Relaxed structures from a DFT study of Pd on Ir's site in Ir (Fm-3m)

They can include metastable forms and reference structures, such as a clean host or a free molecule. Learned potentials proposed many of the starting structures, and made any amorphous part.

A periodic cell (Ir215Pd), relaxed in r2SCAN:
216
Lattice="0 11.5368 11.5368 11.5368 0 11.5368 11.5368 11.5368 0" pbc="T T T"
Pd 0 0 0
Ir 1.937 1.937 0
Ir 3.843 3.843 0
Ir 5.768 5.768 0
Ir 7.694 7.694 0
Ir 9.6 9.6 0
Ir 1.937 0 1.937
Ir 0 1.937 1.937
Ir 3.847 1.924 1.924
Ir 1.924 3.847 1.924
Ir 5.77 3.846 1.923
Ir 3.846 5.77 1.923
Ir 7.69 5.767 1.923
Ir 5.767 7.69 1.923
Ir 9.613 7.69 1.924
Ir 7.69 9.613 1.924
Ir 11.537 9.6 1.937
Ir 9.6 11.537 1.937
Ir 3.843 0 3.843
Ir 1.924 1.924 3.847
Ir 5.77 1.923 3.846
Ir 0 3.843 3.843
Ir 3.846 3.846 3.846
Ir 7.691 3.846 3.846
Ir 1.923 5.77 3.846
Ir 5.768 5.768 3.846
Ir 9.614 5.767 3.846
Ir 3.846 7.691 3.846
Ir 7.691 7.691 3.846
Ir 11.537 7.694 3.843
Ir 5.767 9.614 3.846
Ir 9.613 9.613 3.847
Ir 13.461 9.613 3.847
Ir 7.694 11.537 3.843
Ir 11.537 11.537 3.836
Ir 9.613 13.461 3.847
Ir 5.768 0 5.768
Ir 3.846 1.923 5.77
Ir 7.69 1.923 5.767
Ir 1.923 3.846 5.77
Ir 5.768 3.846 5.768
Ir 9.614 3.846 5.767
Ir 0 5.768 5.768
Ir 3.846 5.768 5.768
Ir 7.691 5.768 5.768
Ir 11.537 5.768 5.768
Ir 1.923 7.69 5.767
Ir 5.768 7.691 5.768
Ir 9.614 7.69 5.77
Ir 13.46 7.69 5.77
Ir 3.846 9.614 5.767
Ir 7.69 9.614 5.77
Ir 11.537 9.614 5.769
Ir 15.383 9.614 5.77
Ir 5.768 11.537 5.768
Ir 9.614 11.537 5.769
Ir 13.459 11.537 5.769
Ir 7.69 13.46 5.77
Ir 11.537 13.459 5.769
Ir 9.614 15.383 5.77
Ir 7.694 0 7.694
Ir 5.767 1.923 7.69
Ir 9.613 1.924 7.69
Ir 3.846 3.846 7.691
Ir 7.691 3.846 7.691
Ir 11.537 3.843 7.694
Ir 1.923 5.767 7.69
Ir 5.768 5.768 7.691
Ir 9.614 5.77 7.69
Ir 13.46 5.77 7.69
Ir 0 7.694 7.694
Ir 3.846 7.691 7.691
Ir 7.691 7.691 7.691
Ir 11.537 7.692 7.692
Ir 15.383 7.691 7.691
Ir 1.924 9.613 7.69
Ir 5.77 9.614 7.69
Ir 9.614 9.614 7.691
Ir 13.459 9.614 7.691
Ir 17.304 9.614 7.69
Ir 3.843 11.537 7.694
Ir 7.692 11.537 7.692
Ir 11.537 11.537 7.691
Ir 15.382 11.537 7.692
Ir 5.77 13.46 7.69
Ir 9.614 13.459 7.691
Ir 13.459 13.459 7.691
Ir 7.691 15.383 7.691
Ir 11.537 15.382 7.692
Ir 9.614 17.304 7.69
Ir 9.6 0 9.6
Ir 7.69 1.924 9.613
Ir 11.537 1.937 9.6
Ir 5.767 3.846 9.614
Ir 9.613 3.847 9.613
Ir 13.461 3.847 9.613
Ir 3.846 5.767 9.614
Ir 7.69 5.77 9.614
Ir 11.537 5.769 9.614
Ir 15.383 5.77 9.614
Ir 1.924 7.69 9.613
Ir 5.77 7.69 9.614
Ir 9.614 7.691 9.614
Ir 13.459 7.691 9.614
Ir 17.304 7.69 9.614
Ir 0 9.6 9.6
Ir 3.847 9.613 9.613
Ir 7.691 9.614 9.614
Ir 11.537 9.614 9.614
Ir 15.382 9.614 9.614
Ir 19.227 9.613 9.613
Ir 1.937 11.537 9.6
Ir 5.769 11.537 9.614
Ir 9.614 11.537 9.614
Ir 13.459 11.537 9.614
Ir 17.305 11.537 9.614
Ir 3.847 13.461 9.613
Ir 7.691 13.459 9.614
Ir 11.537 13.459 9.614
Ir 15.382 13.459 9.614
Ir 5.77 15.383 9.614
Ir 9.614 15.382 9.614
Ir 13.459 15.382 9.614
Ir 7.69 17.304 9.614
Ir 11.537 17.305 9.614
Ir 9.613 19.227 9.613
Ir 9.6 1.937 11.537
Ir 7.694 3.843 11.537
Ir 11.537 3.836 11.537
Ir 5.768 5.768 11.537
Ir 9.614 5.769 11.537
Ir 13.459 5.769 11.537
Ir 3.843 7.694 11.537
Ir 7.692 7.692 11.537
Ir 11.537 7.691 11.537
Ir 15.382 7.692 11.537
Ir 1.937 9.6 11.537
Ir 5.769 9.614 11.537
Ir 9.614 9.614 11.537
Ir 13.459 9.614 11.537
Ir 17.305 9.614 11.537
Ir 3.836 11.537 11.537
Ir 7.691 11.537 11.537
Ir 11.537 11.537 11.537
Ir 15.383 11.537 11.537
Ir 19.238 11.537 11.537
Ir 5.769 13.459 11.537
Ir 9.614 13.459 11.537
Ir 13.459 13.459 11.537
Ir 17.305 13.459 11.537
Ir 7.692 15.382 11.537
Ir 11.537 15.383 11.537
Ir 15.382 15.382 11.537
Ir 9.614 17.305 11.537
Ir 13.459 17.305 11.537
Ir 11.537 19.238 11.537
Ir 9.613 3.847 13.461
Ir 7.69 5.77 13.46
Ir 11.537 5.769 13.459
Ir 5.77 7.69 13.46
Ir 9.614 7.691 13.459
Ir 13.459 7.691 13.459
Ir 3.847 9.613 13.461
Ir 7.691 9.614 13.459
Ir 11.537 9.614 13.459
Ir 15.382 9.614 13.459
Ir 5.769 11.537 13.459
Ir 9.614 11.537 13.459
Ir 13.459 11.537 13.459
Ir 17.305 11.537 13.459
Ir 7.691 13.459 13.459
Ir 11.537 13.459 13.459
Ir 15.382 13.459 13.459
Ir 19.227 13.461 13.461
Ir 9.614 15.382 13.459
Ir 13.459 15.382 13.459
Ir 17.304 15.383 13.46
Ir 11.537 17.305 13.459
Ir 15.383 17.304 13.46
Ir 13.461 19.227 13.461
Ir 9.614 5.77 15.383
Ir 7.691 7.691 15.383
Ir 11.537 7.692 15.382
Ir 5.77 9.614 15.383
Ir 9.614 9.614 15.382
Ir 13.459 9.614 15.382
Ir 7.692 11.537 15.382
Ir 11.537 11.537 15.383
Ir 15.382 11.537 15.382
Ir 9.614 13.459 15.382
Ir 13.459 13.459 15.382
Ir 17.304 13.46 15.383
Ir 11.537 15.382 15.382
Ir 15.383 15.383 15.383
Ir 19.228 15.382 15.382
Ir 13.46 17.304 15.383
Ir 17.305 17.305 15.383
Ir 15.382 19.228 15.382
Ir 9.614 7.69 17.304
Ir 7.69 9.614 17.304
Ir 11.537 9.614 17.305
Ir 9.614 11.537 17.305
Ir 13.459 11.537 17.305
Ir 11.537 13.459 17.305
Ir 15.383 13.46 17.304
Ir 13.46 15.383 17.304
Ir 17.305 15.383 17.305
Ir 15.383 17.305 17.305
Ir 19.228 17.305 17.305
Ir 17.305 19.228 17.305
Ir 9.613 9.613 19.227
Ir 11.537 11.537 19.238
Ir 13.461 13.461 19.227
Ir 15.382 15.382 19.228
Ir 17.305 17.305 19.228
Ir 19.228 19.228 19.228
